Relaxed structures: P4/mmm Sr2Nb5O9(001) on P6/mmm ZrB2(10-11)

5 cells of Sr2Nb5O9(001) on 6 of ZrB2(10-11), with [2-10] along [10-1-2]; the film is strained by +2.5% and −3.2% in the plane and +0.4% along its normal. The learned potential PET-MAD placed the film on the substrate, for up to three pairs of terminations. DFT then relaxed up to 6 Å on each side of the interface, with the rest of the substrate held and the rest of the film rigid, and the same atoms of each slab alone.

The interface (72 B, 25 Nb, 45 O, 10 Sr and 36 Zr atoms), relaxed in r2SCAN+rVV10:
188
Lattice="0 8.965 0 -9.4937 0 0 0 0 38.4" pbc="T T F"
B -9.492 2.47 7.39
B -6.327 2.47 7.39
B -3.163 2.47 7.39
B -7.91 6.952 7.39
B -4.745 6.952 7.39
B -1.581 6.952 7.39
Zr -7.911 0.571 7.638
Zr -4.746 0.571 7.638
Zr -1.582 0.571 7.638
Zr -6.329 5.054 7.638
Zr -3.164 5.054 7.638
Zr 0.001 5.054 7.638
B -7.91 3.08 7.867
B -4.745 3.08 7.867
B -1.581 3.08 7.867
B -9.492 7.563 7.867
B -6.327 7.563 7.867
B -3.163 7.563 7.867
B -7.911 4.227 9.417
B -4.746 4.227 9.417
B -1.582 4.227 9.417
B -6.329 8.71 9.417
B -3.164 8.71 9.417
B 0.001 8.71 9.417
Zr -6.33 2.265 9.813
Zr -3.165 2.265 9.813
Zr 0 2.265 9.813
Zr -7.912 6.747 9.813
Zr -4.747 6.747 9.813
Zr -1.583 6.747 9.813
B -7.912 0.307 10.122
B -4.747 0.307 10.122
B -1.583 0.307 10.122
B -6.329 4.79 10.122
B -3.165 4.79 10.122
B 0 4.79 10.122
B -7.911 1.422 11.592
B -4.746 1.422 11.592
B -1.582 1.422 11.592
B -6.329 5.905 11.592
B -3.164 5.905 11.592
B 0 5.905 11.592
Zr -7.911 3.949 11.946
Zr -4.747 3.949 11.946
Zr -1.582 3.949 11.946
Zr -6.329 8.432 11.946
Zr -3.164 8.432 11.946
Zr 0 8.432 11.946
B -6.329 1.976 12.304
B -3.165 1.976 12.304
B 0 1.976 12.304
B -7.911 6.459 12.304
B -4.747 6.459 12.304
B -1.582 6.459 12.304
B -6.329 3.093 13.749
B -3.165 3.093 13.749
B 0 3.093 13.749
B -7.911 7.576 13.749
B -4.747 7.576 13.749
B -1.582 7.576 13.749
Zr -7.91 1.122 14.112
Zr -4.745 1.126 14.11
Zr -1.584 1.122 14.117
Zr -6.329 5.613 14.106
Zr -3.166 5.609 14.109
Zr -0.002 5.608 14.113
B -7.91 3.662 14.462
B -4.742 3.663 14.471
B -1.588 3.662 14.464
B -6.329 8.145 14.469
B -3.163 8.145 14.47
B -0.001 8.142 14.463
B -6.327 0.29 15.938
B -0.005 0.283 15.949
B -7.911 4.771 15.925
B -1.583 4.766 15.94
B -3.161 0.296 15.954
B -4.746 4.779 15.953
Zr -0.002 2.807 16.244
Zr -1.58 7.307 16.249
Zr -6.331 2.816 16.261
Zr -3.16 2.831 16.278
Zr -7.92 7.289 16.274
Zr -4.753 7.31 16.269
B -7.908 0.831 16.644
B -6.33 5.34 16.636
B -0.009 5.316 16.649
B -1.587 0.85 16.688
B -4.737 0.872 16.656
B -3.158 5.343 16.669
B -7.924 1.981 18.082
B -4.726 2.033 18.091
B -6.363 6.488 18.091
B -3.143 6.514 18.085
B -0.017 6.465 18.13
B -1.579 2.005 18.18
Zr -9.447 0.047 18.511
Zr -6.332 0.082 18.522
Zr -7.893 4.45 18.461
Zr -4.753 4.62 18.536
Zr -3.19 0.011 18.552
B -9.479 2.591 18.616
B -6.322 2.559 18.618
Zr -1.552 4.53 18.576
B -4.784 7.105 18.606
B -1.587 7.074 18.639
B -3.198 2.661 18.696
B -7.944 6.984 18.709
Nb -7.325 2.092 20.559
Nb -9.049 5.86 20.619
O -6.275 0.218 20.816
Nb -5.275 7.305 20.819
O -8.064 4.002 20.874
O -1.493 4.691 20.853
O -4.434 5.434 20.885
O -3.425 8.361 20.91
O -9.107 1.025 20.958
Nb -3.398 3.639 20.994
Nb -1.533 0.199 21.089
O -2.393 1.956 21.093
O -5.306 2.832 21.082
O -7.109 6.504 21.125
O -0.55 7.453 21.104
Nb -6.24 0.21 22.915
Nb -8.146 3.838 22.949
Nb -1.508 4.686 22.941
Nb -9.073 1.123 23.028
O -0.535 2.913 22.998
Nb -4.329 5.562 22.983
O -2.446 6.479 23.018
O -8.133 8.285 23.047
Nb -3.419 8.259 23.019
O -4.346 1.093 23.083
Nb -2.45 2.01 23.124
Nb -5.315 2.887 23.07
O -6.239 4.694 23.067
Nb -7.179 6.493 23.127
Nb -0.526 7.369 23.112
Nb -1.491 0.204 25.024
Nb -7.2 2.001 25
Nb -3.398 3.81 25.018
Nb -9.094 5.57 25.017
Nb -5.307 7.387 25.008
O -6.25 0.213 25.126
O -8.144 3.785 25.149
O -9.08 1.107 25.197
O -5.306 2.888 25.247
O -1.496 4.689 25.153
O -4.342 5.597 25.156
O -0.553 7.367 25.249
O -3.403 8.272 25.178
O -2.44 2.011 25.252
O -7.191 6.469 25.276
Sr -4.3 1.097 26.92
Sr -0.502 2.89 26.92
Sr -6.198 4.683 26.92
Sr -2.401 6.476 26.92
Sr -8.097 8.269 26.92
O -1.532 0.213 27.135
O -7.229 2.006 27.135
O -3.431 3.799 27.135
O -9.127 5.592 27.135
O -5.33 7.386 27.135
Nb -1.432 0.245 29.082
O -6.168 0.257 29.092
O -9.076 1.129 29.073
Nb -7.128 2.038 29.082
O -2.371 2.05 29.092
O -5.279 2.922 29.073
O -8.067 3.843 29.092
Nb -3.33 3.831 29.082
O -1.481 4.715 29.073
Nb -9.027 5.624 29.082
O -4.27 5.636 29.092
O -7.178 6.508 29.073
Nb -5.229 7.417 29.082
O -0.472 7.429 29.092
O -3.38 8.301 29.073
Sr -4.124 1.164 30.743
Sr -0.326 2.957 30.743
Sr -6.022 4.75 30.743
Sr -2.225 6.543 30.743
Sr -7.921 8.336 30.743
O -1.665 0.161 31.034
O -7.361 1.954 31.034
O -3.563 3.747 31.034
O -9.26 5.54 31.034
O -5.462 7.333 31.034

The strained slab of P4/mmm Sr2Nb5O9(001) alone (25 Nb, 45 O and 10 Sr atoms), relaxed in r2SCAN+rVV10:
80
Lattice="0 8.965 0 -9.4937 0 0 0 0 24" pbc="T T F"
O -6.234 0.159 6.977
O -9.083 1.055 6.993
O -2.436 1.952 6.977
O -5.285 2.849 6.993
O -8.132 3.745 6.977
O -1.488 4.642 6.993
O -4.335 5.538 6.977
O -7.184 6.435 6.993
O -0.537 7.331 6.977
O -3.386 8.227 6.993
Nb -1.487 0.159 7.078
Nb -7.184 1.952 7.078
Nb -3.386 3.745 7.078
Nb -9.082 5.538 7.078
Nb -5.285 7.331 7.078
Nb -6.233 0.158 9.04
Nb -9.08 1.056 9.033
Nb -2.435 1.951 9.04
Nb -5.283 2.849 9.033
Nb -8.132 3.744 9.04
Nb -1.486 4.642 9.033
Nb -4.334 5.537 9.04
Nb -7.182 6.435 9.033
Nb -0.537 7.33 9.04
Nb -3.384 8.229 9.033
O -4.336 1.056 9.136
O -0.538 2.849 9.136
O -6.234 4.642 9.136
O -2.437 6.435 9.136
O -8.133 8.228 9.136
Nb -1.494 0.159 11.071
Nb -7.191 1.952 11.071
Nb -3.393 3.745 11.071
Nb -9.089 5.538 11.071
Nb -5.292 7.331 11.071
O -6.236 0.162 11.207
O -9.087 1.053 11.221
O -2.438 1.955 11.207
O -5.289 2.846 11.221
O -8.134 3.748 11.207
O -1.492 4.639 11.221
O -4.337 5.541 11.207
O -7.188 6.432 11.221
O -0.539 7.334 11.207
O -3.39 8.225 11.221
Sr -4.292 1.051 12.942
Sr -0.494 2.844 12.942
Sr -6.19 4.637 12.942
Sr -2.393 6.43 12.942
Sr -8.089 8.223 12.942
O -1.524 0.167 13.157
O -7.221 1.96 13.157
O -3.423 3.753 13.157
O -9.119 5.546 13.157
O -5.322 7.339 13.157
O -6.16 0.211 15.114
Nb -1.424 0.199 15.103
O -9.069 1.083 15.095
Nb -7.12 1.992 15.103
O -2.363 2.004 15.114
O -5.271 2.876 15.095
O -8.059 3.797 15.114
Nb -3.322 3.785 15.103
O -1.474 4.669 15.095
Nb -9.019 5.578 15.103
O -4.262 5.59 15.114
O -7.17 6.462 15.095
Nb -5.221 7.371 15.103
O -0.464 7.383 15.114
O -3.372 8.255 15.095
Sr -4.116 1.118 16.765
Sr -0.318 2.911 16.765
Sr -6.014 4.704 16.765
Sr -2.217 6.497 16.765
Sr -7.913 8.29 16.765
O -1.657 0.115 17.056
O -7.353 1.908 17.056
O -3.556 3.701 17.056
O -9.252 5.494 17.056
O -5.454 7.287 17.056

The interface (72 B, 25 Nb, 45 O, 10 Sr and 36 Zr atoms), relaxed in r2SCAN+rVV10:
188
Lattice="0 8.965 0 -9.4937 0 0 0 0 38.4" pbc="T T F"
B -9.492 2.47 7.343
B -6.327 2.47 7.343
B -3.163 2.47 7.343
B -7.91 6.952 7.343
B -4.745 6.952 7.343
B -1.581 6.952 7.343
Zr -7.911 0.571 7.59
Zr -4.746 0.571 7.59
Zr -1.582 0.571 7.59
Zr -6.329 5.054 7.59
Zr -3.164 5.054 7.59
Zr 0.001 5.054 7.59
B -7.91 3.08 7.82
B -4.745 3.08 7.82
B -1.581 3.08 7.82
B -9.492 7.563 7.82
B -6.327 7.563 7.82
B -3.163 7.563 7.82
B -7.911 4.227 9.369
B -4.746 4.227 9.369
B -1.582 4.227 9.369
B -6.329 8.71 9.369
B -3.164 8.71 9.369
B 0.001 8.71 9.369
Zr -6.33 2.265 9.765
Zr -3.165 2.265 9.765
Zr 0 2.265 9.765
Zr -7.912 6.747 9.765
Zr -4.747 6.747 9.765
Zr -1.583 6.747 9.765
B -7.912 0.307 10.074
B -4.747 0.307 10.074
B -1.583 0.307 10.074
B -6.329 4.79 10.074
B -3.165 4.79 10.074
B 0 4.79 10.074
B -7.911 1.422 11.544
B -4.746 1.422 11.544
B -1.582 1.422 11.544
B -6.329 5.905 11.544
B -3.164 5.905 11.544
B 0 5.905 11.544
Zr -7.911 3.949 11.899
Zr -4.747 3.949 11.899
Zr -1.582 3.949 11.899
Zr -6.329 8.432 11.899
Zr -3.164 8.432 11.899
Zr 0 8.432 11.899
B -6.329 1.976 12.256
B -3.165 1.976 12.256
B 0 1.976 12.256
B -7.911 6.459 12.256
B -4.747 6.459 12.256
B -1.582 6.459 12.256
B -6.329 3.093 13.702
B -3.165 3.093 13.702
B 0 3.093 13.702
B -7.911 7.576 13.702
B -4.747 7.576 13.702
B -1.582 7.576 13.702
Zr -7.904 1.124 14.065
Zr -4.749 1.127 14.072
Zr -1.585 1.123 14.053
Zr -9.487 5.603 14.055
Zr -6.327 5.61 14.072
Zr -3.17 5.608 14.057
B -7.903 3.66 14.417
B -4.75 3.664 14.422
B -1.584 3.661 14.406
B -9.489 8.143 14.407
B -6.323 8.144 14.424
B -3.173 8.146 14.417
B -9.489 0.288 15.859
B -6.32 0.284 15.92
B -3.173 0.293 15.9
B -7.902 4.764 15.898
B -4.75 4.775 15.917
B -1.583 4.776 15.856
Zr -9.49 2.808 16.201
Zr -6.318 2.814 16.234
Zr -3.174 2.819 16.21
Zr -7.9 7.294 16.222
Zr -4.749 7.301 16.238
Zr -1.587 7.3 16.184
B -7.887 0.847 16.617
B -4.747 0.855 16.643
B -1.598 0.865 16.577
B -9.482 5.343 16.575
B -6.323 5.331 16.649
B -3.174 5.351 16.598
B -7.914 1.967 18.134
B -4.742 2.013 18.135
B -1.574 2.022 18.063
B -6.335 6.462 18.148
B -3.146 6.511 18.108
B -0.002 6.478 18.06
Zr -0.016 0.024 18.249
Zr -1.574 4.56 18.257
Zr -7.953 4.444 18.404
Zr -3.121 0.111 18.458
B -6.329 2.609 18.637
B -0.029 2.56 18.626
B -3.13 2.673 18.627
Zr -4.702 4.538 18.574
B -4.718 7.114 18.641
B -1.566 7.127 18.594
Zr -6.333 8.923 18.611
B -7.954 7.062 18.654
O -2.8 0.775 21.027
O -4.503 4.719 21.005
O -6.269 8.625 21.006
Sr -5.058 2.056 21.132
Sr -3.105 7.126 21.11
O -8.17 3.55 21.181
Sr -1.299 3.623 21.197
Sr -6.881 5.773 21.151
O -0.751 6.014 21.214
Sr -8.867 0.202 21.308
O -0.502 1.961 22.815
Nb -2.419 1.04 22.897
O -7.152 1.216 22.935
O -3.334 2.906 22.892
O -5.211 6.569 22.935
O -8.107 7.346 22.866
O -1.407 8.252 22.873
Nb -6.13 8.374 22.95
Nb -8.055 3.001 22.969
Nb -4.282 4.703 22.974
Nb -0.452 6.449 22.992
O -6.209 3.842 23.113
O -2.479 5.568 23.148
O -4.347 0.247 23.19
O -9.084 4.713 23.422
O -2.348 1.1 24.877
O -8.145 2.801 24.949
O -4.39 4.684 24.924
O -6.385 8.31 24.889
Sr -1.477 3.798 25.043
Sr -7.154 5.618 25.05
O -0.635 6.65 24.953
Sr -3.3 7.381 25.027
Sr -9.097 0.249 25.086
Sr -5.343 2.039 25.054
O -4.365 0.23 26.858
O -7.213 1.125 26.856
O -0.568 2.023 26.858
O -3.416 2.918 26.856
O -6.264 3.816 26.858
O -9.112 4.711 26.856
O -2.467 5.609 26.858
O -5.314 6.504 26.856
O -8.163 7.402 26.858
O -1.517 8.297 26.856
Nb -2.463 1.127 26.998
Nb -8.16 2.92 26.998
Nb -4.362 4.713 26.998
Nb -0.565 6.506 26.998
Nb -6.261 8.299 26.998
O -9.111 0.23 28.919
O -5.313 2.023 28.919
O -1.516 3.816 28.919
O -7.212 5.609 28.919
O -3.414 7.402 28.919
Nb -7.207 1.121 29.043
Nb -3.41 2.914 29.043
Nb -9.106 4.707 29.043
Nb -5.309 6.5 29.043
Nb -1.511 8.293 29.043
Nb -4.367 0.229 29.058
Nb -0.569 2.022 29.058
Nb -6.265 3.815 29.058
Nb -2.468 5.608 29.058
Nb -8.164 7.401 29.058
Nb -2.46 1.134 30.998
Nb -8.156 2.927 30.998
Nb -4.359 4.72 30.998
Nb -0.561 6.513 30.998
Nb -6.258 8.306 30.998
O -4.367 0.233 31.101
O -7.213 1.128 31.128
O -0.57 2.026 31.101
O -3.416 2.921 31.128
O -6.266 3.819 31.101
O -9.112 4.714 31.128
O -2.469 5.612 31.101
O -5.315 6.507 31.128
O -8.165 7.405 31.101
O -1.517 8.3 31.128

The strained slab of P4/mmm Sr2Nb5O9(001) alone (25 Nb, 45 O and 10 Sr atoms), relaxed in r2SCAN+rVV10:
80
Lattice="0 8.965 0 -9.4937 0 0 0 0 24" pbc="T T F"
O -2.798 0.975 6.947
O -8.146 3.201 6.988
O -4.641 4.684 6.999
O -0.179 6.365 6.99
O -6.205 8.086 6.998
Sr -8.924 0.023 7.229
Sr -5.138 2.072 7.233
Sr -1.162 3.883 7.179
Sr -7.115 5.574 7.228
Sr -3.564 7.488 7.214
O -7.14 1.111 8.731
O -0.502 1.948 8.704
O -2.414 5.614 8.729
O -1.45 8.271 8.748
Nb -2.374 1.119 8.839
O -3.29 2.937 8.83
Nb -8.074 2.892 8.91
Nb -4.268 4.708 8.902
Nb -0.519 6.483 8.917
O -4.359 0.228 8.997
O -5.23 6.504 9.04
O -8.107 7.386 9.026
Nb -6.197 8.286 8.956
O -6.215 3.768 9.058
O -9.093 4.667 9.102
O -2.375 1.098 10.807
O -8.176 2.754 10.852
O -4.223 4.673 10.857
O -0.635 6.532 10.86
O -6.276 8.345 10.887
Sr -9.072 0.189 11.144
Sr -5.266 2.002 11.114
Sr -1.475 3.787 11.121
Sr -7.169 5.58 11.077
Sr -3.373 7.382 11.118
O -4.334 0.199 12.807
O -7.182 1.094 12.805
O -0.537 1.992 12.807
O -3.385 2.887 12.805
O -6.233 3.785 12.807
O -9.081 4.68 12.805
O -2.436 5.578 12.807
O -5.283 6.473 12.805
O -8.132 7.371 12.807
O -1.486 8.266 12.805
Nb -2.432 1.095 12.947
Nb -8.129 2.889 12.947
Nb -4.331 4.681 12.947
Nb -0.534 6.475 12.947
Nb -6.23 8.268 12.947
O -9.079 0.199 14.868
O -5.282 1.992 14.868
O -1.484 3.785 14.868
O -7.181 5.578 14.868
O -3.383 7.371 14.868
Nb -4.336 0.198 15.007
Nb -7.176 1.09 14.992
Nb -0.538 1.991 15.007
Nb -3.379 2.883 14.992
Nb -6.234 3.784 15.007
Nb -9.075 4.676 14.992
Nb -2.437 5.577 15.007
Nb -5.278 6.469 14.992
Nb -8.133 7.37 15.007
Nb -1.48 8.262 14.992
Nb -2.429 1.103 16.946
Nb -8.125 2.896 16.946
Nb -4.328 4.689 16.946
Nb -0.53 6.482 16.946
Nb -6.227 8.275 16.946
O -4.336 0.202 17.05
O -0.539 1.995 17.05
O -6.235 3.788 17.05
O -2.437 5.581 17.05
O -8.134 7.374 17.05
O -7.182 1.097 17.077
O -3.385 2.89 17.077
O -9.081 4.683 17.077
O -5.284 6.476 17.077
O -1.486 8.269 17.077
